Relaxed structures from a DFT study of interstitial B at the coincidence interface of Si-terminated CoSi2(111) with N-terminated WC-type TaN(0001)

They can include metastable forms and reference structures, such as a clean host or a free molecule. Learned potentials proposed many of the starting structures, and made any amorphous part.

A periodic cell (BCo35N48Si70Ta36), relaxed in r2SCAN with the first 45 atoms held:
190
Lattice="9.3964 3.255 0 -7.5171 6.51 0 -0.7754 0.2275 25.0582" pbc="T T T"
Ta 1.243 6.477 20.294
Ta -1.62 7.061 20.345
Ta -4.402 7.584 20.32
Ta 0.317 9.251 20.282
Ta 0.34 1.654 20.4
Ta -2.516 2.176 20.389
Ta 5.021 3.206 20.403
Ta 2.19 3.766 20.399
Ta -0.641 4.386 20.411
Ta -3.502 4.877 20.402
Ta -6.312 5.417 20.385
Ta 4.037 5.917 20.4
N -1.221 1.073 21.616
N 5.325 4.849 21.649
N 1.466 8.096 21.562
N -2.223 3.815 21.657
N -5.101 4.271 21.656
N -0.349 6.086 21.668
N -5.903 7.038 21.727
N -1.121 8.677 21.718
N 3.455 2.626 21.77
N 0.604 3.313 21.799
N 2.375 5.402 21.755
N -3.159 6.54 21.75
Si 0.085 7.573 22.545
Si -4.241 7.507 22.83
Si 1.646 4.193 22.98
Si -0.588 0.895 23.198
Si -2.207 4.074 23.346
Si 5.314 4.475 23.313
Si 3.679 7.435 23.266
Co -2.213 6.383 23.612
Co -6.064 6.495 23.664
Co 6.92 2.899 23.793
Co 3.489 3.047 23.754
Co 1.75 6.306 23.801
Co -0.223 3.015 23.899
Co -4.011 3.235 24.411
Si -0.274 5.268 24.539
Si -4.089 5.486 24.519
Si 1.522 8.485 24.531
Si -2.158 1.924 24.7
Si 1.625 2.029 24.684
Si 3.479 5.184 24.723
Si -2.314 8.387 24.719
Si -1.371 6.02 0.981
Si 2.356 6.044 1.031
Si -5.2 6.061 0.991
Si 0.422 9.247 1.044
Si 0.483 2.77 1.106
Si 4.215 2.784 1.092
Si 6.091 5.916 1.454
Co -3.278 4.902 1.69
Co 0.475 4.953 1.774
Co 2.338 8.217 1.764
Co -1.384 1.623 1.901
Co 2.362 1.666 1.865
Co 4.177 4.913 1.929
Co -1.448 8.154 1.864
Si -1.371 3.851 2.618
Si -3.306 7.055 2.611
Si 0.472 7.111 2.572
Si 4.194 7.14 2.616
Si 0.501 0.584 2.66
Si 2.306 3.833 2.654
Si 6.094 3.779 2.694
Si -3.266 4.908 4.076
Si 0.484 4.921 4.103
Si 2.372 8.207 4.11
Si -1.402 1.631 4.196
Si 2.347 1.669 4.162
Si 4.214 4.916 4.208
Si -1.419 8.174 4.161
Co 0.505 7.104 4.841
Co -1.38 3.807 4.9
Co -3.311 7.071 4.89
Co 4.255 7.123 4.896
Co 0.491 0.59 4.984
Co 2.329 3.824 4.956
Co 6.09 3.827 4.974
Si -1.384 6.012 5.535
Si 2.37 6.025 5.638
Si -3.279 2.748 5.694
Si 4.214 2.737 5.718
Si -5.169 6.005 5.745
Si 0.474 9.257 5.674
Si 0.487 2.736 5.77
Si 0.541 7.136 7.123
Si -1.342 3.775 7.172
Si 2.366 3.804 7.229
Si -3.315 7.135 7.161
Si 4.239 7.083 7.175
Si 0.488 0.588 7.276
Si 6.092 3.82 7.252
Co -1.352 6.054 7.77
Co 2.409 6.009 7.931
Co -3.262 2.767 8.039
Co 0.478 9.249 7.974
Co 4.192 2.721 8.076
Co -5.167 5.987 8.146
Co 0.501 2.755 8.243
Si -3.173 4.973 8.312
Si 0.494 5.009 8.484
Si -1.426 8.139 8.726
Si -1.406 1.59 8.823
Si 4.225 4.889 8.766
Si 2.304 8.112 8.804
Si 2.383 1.624 8.93
Si -1.446 5.858 10.029
Si 2.32 5.854 10.208
Si 0.368 9.129 10.203
Si 6.146 5.731 10.268
Si 4.194 2.652 10.38
Co -3.445 4.77 10.417
Si -5.428 5.987 10.416
Si 0.504 2.278 10.485
Co 0.432 4.49 10.661
Co -1.435 7.981 11.034
Co 4.253 4.903 11.067
Co 2.066 7.93 11.144
Co -1.464 1.399 11.178
Co 2.419 1.507 11.549
Si -1.734 3.738 11.574
Si 0.267 6.606 11.579
Si -3.244 6.68 11.565
Si 4.216 7.122 11.608
Si 6.031 3.646 11.951
Si 2.475 4.008 12.039
Si -7.449 6.606 12.26
B 0.178 4.463 12.533
N 5.296 4.767 13.136
N 1.609 8.238 13.139
N -1.285 8.736 13.074
N -1.206 1.061 13.154
N 3.221 2.75 13.166
N -0.188 5.875 13.158
N -6.057 7.105 13.177
N -2.165 3.804 13.267
N -5.026 4.278 13.267
N 2.471 5.312 13.307
N -3.154 6.48 13.256
N 0.551 3.366 13.398
Ta -2.53 2.144 14.497
Ta 4.938 3.207 14.516
Ta -3.468 4.871 14.526
Ta -6.256 5.408 14.549
Ta 4.058 5.911 14.532
Ta 1.284 6.524 14.542
Ta -1.588 7.066 14.489
Ta -4.449 7.596 14.503
Ta 0.278 9.203 14.499
Ta 0.272 1.673 14.592
Ta 2.137 3.789 14.687
Ta -0.69 4.368 14.686
N -1.284 1.085 16.011
N 3.416 2.69 16.042
N -2.234 3.781 16.037
N -5.029 4.318 16.015
N 5.303 4.856 16.007
N -0.327 5.995 16.031
N -3.157 6.509 15.982
N -5.979 7.058 16.02
N 1.556 8.141 16
N -1.286 8.67 15.981
N 0.58 3.262 16.106
N 2.494 5.425 16.055
Ta -6.283 5.419 17.449
Ta 1.235 6.512 17.444
Ta -1.595 7.053 17.431
Ta -4.409 7.583 17.443
Ta 0.29 9.223 17.42
Ta 0.285 1.625 17.482
Ta -2.535 2.164 17.461
Ta 4.991 3.246 17.451
Ta 2.172 3.791 17.506
Ta -0.662 4.345 17.508
Ta -3.476 4.874 17.463
Ta 4.058 5.956 17.468
N 1.549 8.136 18.844
N -1.265 1.102 18.882
N 3.441 2.702 18.901
N 0.605 3.264 18.932
N -2.225 3.805 18.925
N -5.047 4.327 18.909
N 5.308 4.862 18.912
N 2.493 5.407 18.895
N -0.346 5.982 18.877
N -3.16 6.495 18.878
N -5.979 7.042 18.895
N -1.271 8.674 18.862

A slab (BCo35N48Si70Ta36), relaxed in r2SCAN with the first 45 atoms held:
190
Lattice="9.3964 3.255 0 -7.5171 6.51 0 0 0 36.38" pbc="T T F"
Ta 7.834 2.741 13.385
Ta 1.243 6.477 13.397
Ta -1.62 7.061 13.447
Ta -4.402 7.584 13.423
Ta 0.34 1.654 13.502
Ta 5.021 3.206 13.506
Ta 2.19 3.766 13.502
Ta -0.641 4.386 13.514
Ta -3.502 4.877 13.504
Ta 6.88 5.431 13.491
Ta 4.037 5.917 13.502
Ta 3.084 8.672 13.487
N -1.221 1.073 14.719
N 1.466 8.096 14.665
N -2.223 3.815 14.759
N 5.325 4.849 14.752
N -0.349 6.086 14.77
N -5.903 7.038 14.83
N 4.295 7.526 14.759
N -1.121 8.677 14.821
N 3.455 2.626 14.873
N 0.604 3.313 14.901
N 2.375 5.402 14.858
N -3.159 6.54 14.853
Si 0.085 7.573 15.648
Si -4.241 7.507 15.932
Si 1.646 4.193 16.083
Si -0.588 0.895 16.301
Si -2.207 4.074 16.448
Si 5.314 4.475 16.415
Si 3.679 7.435 16.369
Co -2.213 6.383 16.715
Co -6.064 6.495 16.767
Co 6.92 2.899 16.895
Co 3.489 3.047 16.857
Co 1.75 6.306 16.904
Co -0.223 3.015 17.001
Co 5.385 6.49 17.513
Si -0.274 5.268 17.642
Si -4.089 5.486 17.621
Si 1.522 8.485 17.634
Si -2.158 1.924 17.802
Si 5.203 1.877 17.822
Si 1.625 2.029 17.787
Si 3.479 5.184 17.825
B 5.62 6.506 6.018
N -2.421 3.721 6.367
N 5.349 5.096 6.366
N 4.534 7.444 6.363
N 6.241 2.234 6.486
N 3.456 2.77 6.5
N 0.542 3.251 6.506
N 8.117 4.348 6.529
N 2.5 5.423 6.53
N -0.389 5.926 6.488
N -3.156 6.494 6.528
N -5.936 6.995 6.498
N 1.607 8.104 6.482
Ta 1.186 6.485 7.545
Ta 0.336 9.185 7.543
Ta 3.122 1.13 7.562
Ta 0.333 1.592 7.567
Ta 5.011 3.333 7.577
Ta 2.127 3.776 7.57
Ta -0.727 4.31 7.583
Ta -1.579 7.099 7.55
Ta 3.179 8.618 7.572
Ta -3.449 4.97 7.686
Ta 6.944 5.363 7.687
Ta 3.967 5.93 7.686
N 1.544 0.537 9.133
N 6.238 2.168 9.119
N 3.431 2.708 9.136
N 0.607 3.257 9.143
N -2.208 3.796 9.145
N 5.307 4.874 9.143
N -0.333 5.954 9.122
N 4.364 7.589 9.14
N 1.554 8.137 9.114
N 8.143 4.337 9.161
N 2.476 5.406 9.162
N -3.151 6.519 9.16
Ta 7.815 2.711 10.533
Ta 1.233 6.503 10.537
Ta -1.585 7.048 10.546
Ta 3.111 1.08 10.552
Ta 0.299 1.63 10.568
Ta 4.995 3.248 10.561
Ta 2.176 3.788 10.569
Ta -0.644 4.337 10.569
Ta -3.468 4.874 10.586
Ta 6.874 5.426 10.587
Ta 4.055 5.957 10.587
Ta 3.112 8.676 10.551
N 1.552 8.13 11.948
N -1.252 1.102 11.989
N 6.248 2.166 11.972
N 3.44 2.709 12.003
N 0.61 3.267 12.02
N -2.212 3.808 12.03
N 5.311 4.865 12.024
N 2.487 5.4 11.995
N -0.342 5.97 11.975
N -3.156 6.499 11.991
N -5.976 7.042 11.998
N 4.348 7.583 12.02
Si -2.169 6.253 19.15
Si 3.427 3.012 19.249
Si 7.142 2.97 19.21
Si -6 6.29 19.152
Si 1.558 6.272 19.192
Si -0.305 3.007 19.265
Si 5.275 6.148 19.615
Co -4.085 5.132 19.863
Co 1.533 8.44 19.933
Co 1.572 1.896 20.031
Co 5.275 1.873 20.04
Co -0.325 5.188 19.956
Co 3.374 5.137 20.096
Co 7.209 5.128 20.057
Si -0.301 0.814 20.794
Si -2.176 4.093 20.782
Si 1.504 4.061 20.815
Si -4.1 7.286 20.79
Si -0.33 7.338 20.778
Si 3.384 7.362 20.783
Si 5.299 4.01 20.851
Si 1.547 1.896 22.336
Si 5.299 1.885 22.346
Si -4.093 5.149 22.259
Si -0.334 5.166 22.3
Si 1.54 8.418 22.287
Si 3.41 5.146 22.378
Si 7.18 5.145 22.36
Co -0.336 0.808 23.085
Co -2.219 4.077 23.066
Co 1.526 4.066 23.105
Co 5.294 4.059 23.122
Co -4.097 7.295 23.077
Co -0.323 7.328 23.075
Co 3.424 7.34 23.068
Si -0.35 2.981 23.847
Si -5.98 6.237 23.846
Si -2.207 6.237 23.835
Si 1.547 6.244 23.845
Si 5.299 6.245 23.839
Si 3.409 2.962 23.852
Si 7.183 2.977 23.854
Si -0.338 0.808 25.391
Si -2.215 4.065 25.381
Si 1.541 4.062 25.402
Si 5.301 4.059 25.413
Si -4.094 7.317 25.386
Si -0.332 7.319 25.384
Si 3.422 7.322 25.382
Co -0.339 2.977 26.147
Co -5.974 6.235 26.145
Co -2.212 6.234 26.138
Co 1.545 6.235 26.145
Co 5.302 6.235 26.144
Co 3.418 2.973 26.153
Co 7.184 2.974 26.154
Si 1.541 1.89 26.939
Si 5.303 1.889 26.935
Si -4.092 5.148 26.921
Si -0.334 5.146 26.929
Si 3.423 5.146 26.931
Si 7.181 5.145 26.93
Si 1.548 8.4 26.935
Si -5.975 6.234 28.45
Si -2.214 6.233 28.444
Si 1.545 6.232 28.449
Si 5.301 6.233 28.45
Si -0.337 2.978 28.45
Si 3.42 2.976 28.453
Si 7.182 2.976 28.454
Co 1.541 1.891 29.225
Co 5.302 1.889 29.222
Co -4.093 5.148 29.207
Co -0.335 5.148 29.216
Co 3.424 5.146 29.218
Co 7.179 5.147 29.216
Co 1.545 8.4 29.221
Si -0.339 0.806 29.877
Si -2.215 4.063 29.866
Si 1.543 4.062 29.874
Si 5.302 4.059 29.873
Si -4.095 7.316 29.873
Si -0.335 7.316 29.875
Si 3.425 7.316 29.869

A slab (BCo35N48Si70Ta36), relaxed in r2SCAN with the first 45 atoms held:
190
Lattice="9.3964 3.255 0 -7.5171 6.51 0 0 0 36.38" pbc="T T F"
Ta 7.834 2.741 13.385
Ta 1.243 6.477 13.397
Ta -1.62 7.061 13.447
Ta -4.402 7.584 13.423
Ta 0.34 1.654 13.502
Ta 5.021 3.206 13.506
Ta 2.19 3.766 13.502
Ta -0.641 4.386 13.514
Ta -3.502 4.877 13.504
Ta 6.88 5.431 13.491
Ta 4.037 5.917 13.502
Ta 3.084 8.672 13.487
N -1.221 1.073 14.719
N 1.466 8.096 14.665
N -2.223 3.815 14.759
N 5.325 4.849 14.752
N -0.349 6.086 14.77
N -5.903 7.038 14.83
N 4.295 7.526 14.759
N -1.121 8.677 14.821
N 3.455 2.626 14.873
N 0.604 3.313 14.901
N 2.375 5.402 14.858
N -3.159 6.54 14.853
Si 0.085 7.573 15.648
Si -4.241 7.507 15.932
Si 1.646 4.193 16.083
Si -0.588 0.895 16.301
Si -2.207 4.074 16.448
Si 5.314 4.475 16.415
Si 3.679 7.435 16.369
Co -2.213 6.383 16.715
Co -6.064 6.495 16.767
Co 6.92 2.899 16.895
Co 3.489 3.047 16.857
Co 1.75 6.306 16.904
Co -0.223 3.015 17.001
Co 5.385 6.49 17.513
Si -0.274 5.268 17.642
Si -4.089 5.486 17.621
Si 1.522 8.485 17.634
Si -2.158 1.924 17.802
Si 5.203 1.877 17.822
Si 1.625 2.029 17.787
Si 3.479 5.184 17.825
N 1.542 0.548 6.513
N 6.242 2.172 6.504
N 3.427 2.716 6.516
N 0.609 3.262 6.521
N -2.211 3.803 6.524
N 8.124 4.349 6.513
N 5.307 4.887 6.523
N 2.492 5.427 6.514
N -0.333 5.969 6.507
N -3.156 6.51 6.512
N 4.364 7.598 6.52
N 1.545 8.142 6.5
Ta 3.112 1.078 7.578
Ta 0.295 1.626 7.587
Ta 7.812 2.709 7.565
Ta 4.995 3.249 7.584
Ta 2.177 3.792 7.588
Ta -0.644 4.336 7.591
Ta -3.465 4.875 7.592
Ta 6.874 5.423 7.594
Ta 4.058 5.961 7.593
Ta 1.237 6.503 7.567
Ta -1.587 7.045 7.571
Ta 3.113 8.674 7.578
N 1.546 0.539 9.144
N 6.243 2.166 9.133
N 3.429 2.708 9.148
N 8.127 4.347 9.144
N 2.493 5.413 9.145
N -0.334 5.957 9.137
N -3.154 6.499 9.143
N 1.551 8.132 9.128
N 0.609 3.253 9.154
N -2.212 3.794 9.157
N 5.308 4.878 9.156
N 4.368 7.585 9.152
Ta 7.815 2.714 10.536
Ta 1.236 6.502 10.54
Ta -1.587 7.046 10.549
Ta 3.113 1.078 10.553
Ta 0.297 1.63 10.57
Ta 4.996 3.251 10.568
Ta 2.177 3.79 10.571
Ta -0.647 4.337 10.576
Ta -3.468 4.873 10.576
Ta 6.873 5.427 10.578
Ta 4.056 5.958 10.577
Ta 3.114 8.674 10.558
N 1.54 0.534 12.001
N -1.255 1.105 11.991
N 6.249 2.165 11.976
N 3.439 2.707 12.006
N 0.612 3.267 12.024
N -2.214 3.808 12.03
N 5.311 4.867 12.024
N 2.49 5.401 11.996
N -0.342 5.971 11.979
N -3.158 6.495 11.992
N 4.35 7.582 12.02
N 1.55 8.13 11.952
Si -2.17 6.25 19.15
Si 7.147 2.968 19.212
Si -5.999 6.285 19.154
Si 1.558 6.271 19.195
Si -0.305 3.007 19.267
Si 3.428 3.01 19.254
Si 5.282 6.143 19.614
Co -4.083 5.124 19.858
Co 1.536 8.438 19.938
Co 1.573 1.891 20.027
Co 5.28 1.87 20.037
Co -0.328 5.189 19.954
Co 3.377 5.137 20.093
Co 7.218 5.126 20.059
Si -0.297 0.811 20.801
Si 5.306 4.009 20.839
Si -2.174 4.09 20.791
Si 1.502 4.061 20.797
Si -4.097 7.276 20.773
Si -0.326 7.337 20.783
Si 3.388 7.36 20.789
Si 1.546 1.892 22.333
Si 5.31 1.883 22.345
Si -4.088 5.138 22.257
Si -0.338 5.172 22.302
Si 1.546 8.418 22.296
Si 3.418 5.152 22.378
Si 7.194 5.151 22.365
Co -0.328 0.809 23.099
Co -2.214 4.078 23.081
Co 1.521 4.072 23.078
Co 5.31 4.067 23.1
Co -4.09 7.281 23.051
Co -0.319 7.33 23.086
Co 3.429 7.338 23.079
Si 3.413 2.961 23.785
Si -0.344 2.984 23.875
Si 7.188 2.981 23.875
Si -5.97 6.236 23.866
Si -2.203 6.237 23.863
Si 1.55 6.242 23.864
Si 5.307 6.245 23.872
Si -0.34 0.808 25.405
Si -2.209 4.069 25.406
Si 1.525 4.074 25.368
Si 5.325 4.081 25.382
Si -4.083 7.3 25.353
Si -0.318 7.318 25.397
Si 3.431 7.335 25.393
Co 3.424 2.978 26.027
Co -0.329 2.979 26.186
Co 7.181 2.981 26.182
Co -5.96 6.245 26.174
Co -2.206 6.242 26.177
Co 1.554 6.23 26.173
Co 5.307 6.238 26.186
Si 1.535 1.888 26.939
Si 5.321 1.888 26.937
Si 3.429 5.164 26.933
Si 1.554 8.405 26.949
Si -4.085 5.151 26.977
Si -0.328 5.15 26.979
Si 7.188 5.151 26.984
Si 3.428 2.98 28.136
Si -0.301 2.987 28.489
Si 7.164 2.979 28.483
Si 1.567 6.217 28.477
Si 5.3 6.21 28.49
Si -5.957 6.26 28.48
Si -2.227 6.26 28.485
Co 1.551 8.406 29.233
Co -2.179 1.898 29.294
Co 1.673 1.968 29.304
Co 5.184 1.966 29.302
Co 3.432 5.008 29.299
Co -4.1 5.126 29.287
Co -0.344 5.177 29.289
Si -0.281 0.821 29.881
Si -2.208 4.069 29.908
Si 3.414 7.276 29.877
Si -0.362 7.36 29.877
Si 1.487 4.108 30.006
Si 5.375 4.1 30.009
Si -4.092 7.247 30.007
B 3.429 2.983 30.107

A slab (BCo35N48Si70Ta36), relaxed in r2SCAN with the first 45 atoms held:
190
Lattice="9.3964 3.255 0 -7.5171 6.51 0 0 0 36.38" pbc="T T F"
Ta 7.834 2.741 13.385
Ta 1.243 6.477 13.397
Ta -1.62 7.061 13.447
Ta -4.402 7.584 13.423
Ta 0.34 1.654 13.502
Ta 5.021 3.206 13.506
Ta 2.19 3.766 13.502
Ta -0.641 4.386 13.514
Ta -3.502 4.877 13.504
Ta 6.88 5.431 13.491
Ta 4.037 5.917 13.502
Ta 3.084 8.672 13.487
N -1.221 1.073 14.719
N 1.466 8.096 14.665
N -2.223 3.815 14.759
N 5.325 4.849 14.752
N -0.349 6.086 14.77
N -5.903 7.038 14.83
N 4.295 7.526 14.759
N -1.121 8.677 14.821
N 3.455 2.626 14.873
N 0.604 3.313 14.901
N 2.375 5.402 14.858
N -3.159 6.54 14.853
Si 0.085 7.573 15.648
Si -4.241 7.507 15.932
Si 1.646 4.193 16.083
Si -0.588 0.895 16.301
Si -2.207 4.074 16.448
Si 5.314 4.475 16.415
Si 3.679 7.435 16.369
Co -2.213 6.383 16.715
Co -6.064 6.495 16.767
Co 6.92 2.899 16.895
Co 3.489 3.047 16.857
Co 1.75 6.306 16.904
Co -0.223 3.015 17.001
Co 5.385 6.49 17.513
Si -0.274 5.268 17.642
Si -4.089 5.486 17.621
Si 1.522 8.485 17.634
Si -2.158 1.924 17.802
Si 5.203 1.877 17.822
Si 1.625 2.029 17.787
Si 3.479 5.184 17.825
B 9.381 3.256 6.007
N 1.592 8.355 6.349
N 1.339 0.469 6.359
N 8.296 4.195 6.358
N 6.253 2.17 6.521
N 3.371 2.674 6.498
N 0.608 3.243 6.535
N -2.17 3.741 6.505
N 5.366 4.85 6.505
N 2.489 5.486 6.496
N -0.305 6.024 6.489
N -3.22 6.497 6.495
N 4.36 7.596 6.534
Ta 3.033 1.053 7.572
Ta 4.946 3.232 7.564
Ta 2.185 3.845 7.568
Ta -0.632 4.388 7.567
Ta -3.426 4.842 7.57
Ta 6.936 5.368 7.585
Ta 4.095 5.929 7.572
Ta 1.251 6.588 7.559
Ta -1.637 7.03 7.554
Ta 0.312 1.717 7.682
Ta 7.722 2.68 7.665
Ta 3.184 8.616 7.675
N 1.55 0.541 9.134
N 3.429 2.705 9.135
N -2.214 3.791 9.143
N 8.124 4.348 9.135
N 5.312 4.881 9.143
N 2.49 5.417 9.133
N -0.33 5.959 9.126
N -3.156 6.504 9.13
N 1.548 8.128 9.119
N 6.225 2.162 9.15
N 0.612 3.271 9.169
N 4.38 7.575 9.166
Ta 3.116 1.079 10.547
Ta 7.813 2.713 10.547
Ta 1.235 6.499 10.533
Ta -1.588 7.044 10.547
Ta 0.297 1.631 10.58
Ta 4.993 3.252 10.565
Ta 2.179 3.792 10.568
Ta -0.648 4.338 10.573
Ta -3.465 4.873 10.573
Ta 6.871 5.429 10.571
Ta 4.057 5.956 10.575
Ta 3.115 8.673 10.568
N 1.541 0.535 12.002
N -1.256 1.106 11.991
N 6.245 2.163 11.976
N 3.438 2.706 12.003
N 0.613 3.27 12.023
N -2.213 3.806 12.026
N 5.314 4.866 12.02
N 2.49 5.403 11.992
N -0.34 5.972 11.976
N -3.159 6.495 11.988
N 4.352 7.58 12.019
N 1.55 8.128 11.953
Si -2.169 6.252 19.15
Si 3.427 3.011 19.249
Si 7.142 2.968 19.21
Si -6 6.288 19.152
Si 1.558 6.27 19.192
Si -0.305 3.006 19.265
Si 5.275 6.146 19.615
Co -4.085 5.131 19.863
Co 1.533 8.439 19.932
Co 1.572 1.894 20.031
Co 5.275 1.872 20.04
Co -0.325 5.187 19.956
Co 3.374 5.135 20.096
Co 7.21 5.126 20.057
Si -0.301 0.812 20.794
Si -2.177 4.091 20.782
Si 1.504 4.06 20.815
Si -4.1 7.284 20.789
Si -0.33 7.336 20.777
Si 3.383 7.36 20.782
Si 5.299 4.008 20.851
Si 1.547 1.893 22.336
Si 5.299 1.882 22.346
Si -4.093 5.146 22.258
Si -0.334 5.163 22.3
Si 1.54 8.415 22.286
Si 3.409 5.142 22.378
Si 7.179 5.142 22.36
Co -0.336 0.804 23.085
Co -2.219 4.074 23.065
Co 1.526 4.062 23.105
Co 5.294 4.056 23.122
Co -4.097 7.291 23.077
Co -0.324 7.324 23.074
Co 3.424 7.336 23.068
Si -0.35 2.977 23.847
Si -5.981 6.233 23.845
Si -2.207 6.233 23.835
Si 1.546 6.24 23.844
Si 5.299 6.241 23.839
Si 3.409 2.958 23.852
Si 7.183 2.973 23.854
Si -0.339 0.803 25.391
Si -2.215 4.059 25.38
Si 1.54 4.057 25.402
Si 5.301 4.054 25.413
Si -4.095 7.312 25.386
Si -0.332 7.314 25.384
Si 3.422 7.317 25.382
Co -0.34 2.971 26.147
Co -5.975 6.23 26.145
Co -2.212 6.229 26.137
Co 1.545 6.229 26.145
Co 5.302 6.229 26.143
Co 3.417 2.968 26.152
Co 7.184 2.968 26.154
Si 1.54 1.885 26.938
Si 5.302 1.884 26.935
Si -4.092 5.143 26.921
Si -0.334 5.141 26.929
Si 3.422 5.14 26.931
Si 7.181 5.14 26.93
Si 1.547 8.395 26.935
Si -0.337 2.972 28.45
Si -5.976 6.228 28.45
Si -2.215 6.227 28.444
Si 1.544 6.226 28.448
Si 5.301 6.227 28.45
Si 3.42 2.97 28.453
Si 7.181 2.97 28.454
Co 1.541 1.884 29.225
Co 5.302 1.883 29.222
Co -4.094 5.142 29.206
Co -0.336 5.142 29.216
Co 3.424 5.14 29.218
Co 7.179 5.14 29.216
Co 1.544 8.394 29.221
Si -0.339 0.8 29.877
Si -2.215 4.057 29.865
Si 1.543 4.056 29.874
Si 5.301 4.053 29.873
Si -4.095 7.309 29.873
Si -0.336 7.31 29.875
Si 3.425 7.31 29.869

A slab (BCo35N48Si70Ta36), relaxed in r2SCAN with the first 45 atoms held:
190
Lattice="9.3964 3.255 0 -7.5171 6.51 0 0 0 36.38" pbc="T T F"
Ta 7.834 2.741 13.385
Ta 1.243 6.477 13.397
Ta -1.62 7.061 13.447
Ta -4.402 7.584 13.423
Ta 0.34 1.654 13.502
Ta 5.021 3.206 13.506
Ta 2.19 3.766 13.502
Ta -0.641 4.386 13.514
Ta -3.502 4.877 13.504
Ta 6.88 5.431 13.491
Ta 4.037 5.917 13.502
Ta 3.084 8.672 13.487
N -1.221 1.073 14.719
N 1.466 8.096 14.665
N -2.223 3.815 14.759
N 5.325 4.849 14.752
N -0.349 6.086 14.77
N -5.903 7.038 14.83
N 4.295 7.526 14.759
N -1.121 8.677 14.821
N 3.455 2.626 14.873
N 0.604 3.313 14.901
N 2.375 5.402 14.858
N -3.159 6.54 14.853
Si 0.085 7.573 15.648
Si -4.241 7.507 15.932
Si 1.646 4.193 16.083
Si -0.588 0.895 16.301
Si -2.207 4.074 16.448
Si 5.314 4.475 16.415
Si 3.679 7.435 16.369
Co -2.213 6.383 16.715
Co -6.064 6.495 16.767
Co 6.92 2.899 16.895
Co 3.489 3.047 16.857
Co 1.75 6.306 16.904
Co -0.223 3.015 17.001
Co 5.385 6.49 17.513
Si -0.274 5.268 17.642
Si -4.089 5.486 17.621
Si 1.522 8.485 17.634
Si -2.158 1.924 17.802
Si 5.203 1.877 17.822
Si 1.625 2.029 17.787
Si 3.479 5.184 17.825
N 1.542 0.548 6.513
N 6.242 2.172 6.504
N 3.427 2.716 6.516
N 0.609 3.262 6.521
N -2.211 3.803 6.524
N 8.124 4.349 6.513
N 5.307 4.887 6.523
N 2.492 5.427 6.514
N -0.333 5.969 6.507
N -3.156 6.51 6.512
N 4.364 7.598 6.52
N 1.545 8.142 6.5
Ta 3.112 1.078 7.578
Ta 0.295 1.626 7.587
Ta 7.812 2.709 7.565
Ta 4.995 3.249 7.584
Ta 2.177 3.792 7.588
Ta -0.644 4.336 7.591
Ta -3.465 4.875 7.592
Ta 6.874 5.423 7.594
Ta 4.058 5.961 7.593
Ta 1.237 6.503 7.567
Ta -1.587 7.045 7.571
Ta 3.113 8.674 7.578
N 1.546 0.539 9.144
N 6.243 2.166 9.133
N 3.429 2.708 9.148
N 8.127 4.347 9.145
N 2.493 5.413 9.145
N -0.334 5.957 9.137
N -3.154 6.499 9.143
N 1.551 8.132 9.128
N 0.609 3.253 9.155
N -2.212 3.794 9.157
N 5.308 4.878 9.156
N 4.368 7.585 9.152
Ta 7.815 2.714 10.536
Ta 1.236 6.502 10.54
Ta -1.587 7.046 10.549
Ta 3.113 1.078 10.553
Ta 0.297 1.63 10.57
Ta 4.996 3.251 10.568
Ta 2.177 3.79 10.571
Ta -0.647 4.336 10.576
Ta -3.468 4.873 10.576
Ta 6.873 5.427 10.578
Ta 4.056 5.958 10.578
Ta 3.114 8.673 10.558
N 1.54 0.534 12.001
N -1.255 1.105 11.991
N 6.249 2.165 11.976
N 3.439 2.707 12.006
N 0.612 3.267 12.024
N -2.214 3.808 12.03
N 5.311 4.867 12.024
N 2.49 5.401 11.996
N -0.342 5.971 11.979
N -3.158 6.495 11.992
N 4.35 7.582 12.02
N 1.55 8.13 11.952
Si 7.143 2.966 19.21
Si -2.168 6.249 19.152
Si -6 6.287 19.152
Si 1.558 6.269 19.193
Si -0.306 3.004 19.267
Si 3.426 3.009 19.251
Si 5.274 6.141 19.614
Co -4.085 5.126 19.857
Co 1.535 8.438 19.931
Co 1.571 1.893 20.032
Co 5.275 1.87 20.037
Co -0.323 5.184 19.954
Co 3.373 5.132 20.099
Co 7.21 5.122 20.057
Si -0.301 0.811 20.8
Si -2.176 4.088 20.78
Si 1.504 4.056 20.821
Si -4.101 7.28 20.783
Si -0.328 7.335 20.778
Si 3.384 7.358 20.784
Si 5.299 4.006 20.853
Si 1.544 1.893 22.339
Si 5.302 1.88 22.343
Si -4.092 5.142 22.253
Si -0.332 5.16 22.297
Si 1.544 8.416 22.286
Si 3.409 5.139 22.384
Si 7.18 5.136 22.362
Co -0.337 0.805 23.096
Co 5.295 4.05 23.125
Co -2.218 4.066 23.059
Co 1.524 4.06 23.116
Co -4.1 7.29 23.066
Co -0.318 7.325 23.07
Co 3.425 7.335 23.07
Si -2.208 6.23 23.815
Si -0.351 2.976 23.871
Si 3.41 2.954 23.867
Si 7.185 2.971 23.87
Si -5.98 6.233 23.856
Si 1.547 6.24 23.856
Si 5.3 6.237 23.85
Si -0.342 0.813 25.404
Si -2.214 4.047 25.367
Si 1.551 4.051 25.412
Si 5.302 4.059 25.415
Si -4.102 7.312 25.369
Si -0.323 7.322 25.371
Si 3.42 7.313 25.381
Co -2.209 6.226 26.09
Co -0.336 2.98 26.183
Co 3.429 2.958 26.175
Co 7.181 2.976 26.177
Co -5.977 6.234 26.159
Co 1.547 6.229 26.162
Co 5.304 6.227 26.158
Si 5.312 1.88 26.931
Si -4.106 5.134 26.906
Si -0.329 5.149 26.927
Si 3.422 5.136 26.935
Si 1.548 8.399 26.923
Si 1.547 1.887 26.962
Si 7.185 5.145 26.962
Si -2.258 6.2 28.286
Si 3.468 2.942 28.477
Si 7.179 2.941 28.48
Si -0.338 3.016 28.486
Si -5.985 6.228 28.456
Si 1.522 6.236 28.47
Si 5.3 6.221 28.453
Co 3.426 5.128 29.223
Co -4.077 5.152 29.213
Co 1.501 8.369 29.213
Co 1.544 1.906 29.259
Co 7.189 5.131 29.264
Co -0.382 5.273 29.261
Co -2.123 8.281 29.27
B -0.243 7.359 29.442
Si 3.419 7.322 29.849
Si -0.314 0.789 29.876
Si -2.226 4.039 29.891
Si 5.302 4.032 29.875
Si 1.53 4.08 29.859
Si -4.121 7.312 29.881
Si -1.778 6.469 30.747
